Relaxed surfaces of Sr2AlO3I (P4/nmm)

Miller indices refer to the conventional cell with roughly a = 3.9 Å, c = 16.5 Å. A slab's termination, or an adsorbate's site, needn't be the most stable one. Unless it was free, the lattice is the bulk crystal's, which may come from another functional.

A (001) slab (2 Al, 2 I, 6 O and 4 Sr atoms), relaxed in r2SCAN+rVV10:
14
Lattice="3.8229 0 0 0 3.8229 0 0 0 28.8784" pbc="T T F"
I 0.956 0.956 7.7
Sr 2.867 2.867 9.537
O 2.867 0.956 11.18
O 0.956 2.867 11.18
Al 0.956 0.956 11.517
Sr 2.867 2.867 13.104
O 0.956 0.956 13.307
O 2.867 2.867 15.571
Sr 0.956 0.956 15.775
Al 2.867 2.867 17.362
O 2.867 0.956 17.698
O 0.956 2.867 17.698
Sr 0.956 0.956 19.342
I 2.867 2.867 21.178

A (001) slab (4 Al, 4 I, 12 O and 8 Sr atoms), relaxed in r2SCAN+rVV10 with the first 14 atoms held:
28
Lattice="3.8229 0 0 0 3.8229 0 0 0 45.6215" pbc="T T F"
O 2.867 2.867 15.571
Sr 0.956 0.956 15.775
Al 2.867 2.867 17.362
O 2.867 0.956 17.698
O 0.956 2.867 17.698
Sr 0.956 0.956 19.342
I 2.867 2.867 21.178
I 0.956 0.956 24.443
Sr 2.867 2.867 26.28
O 2.867 0.956 27.923
O 0.956 2.867 27.923
Al 0.956 0.956 28.26
Sr 2.867 2.867 29.847
O 0.956 0.956 30.051
I 0.956 0.956 7.7
Sr 2.867 2.867 9.537
O 2.867 0.956 11.18
O 0.956 2.867 11.18
Al 0.956 0.956 11.517
Sr 2.867 2.867 13.104
O 0.956 0.956 13.307
O 2.867 2.867 32.314
Sr 0.956 0.956 32.518
Al 2.867 2.867 34.105
O 2.867 0.956 34.441
O 0.956 2.867 34.441
Sr 0.956 0.956 36.085
I 2.867 2.867 37.921
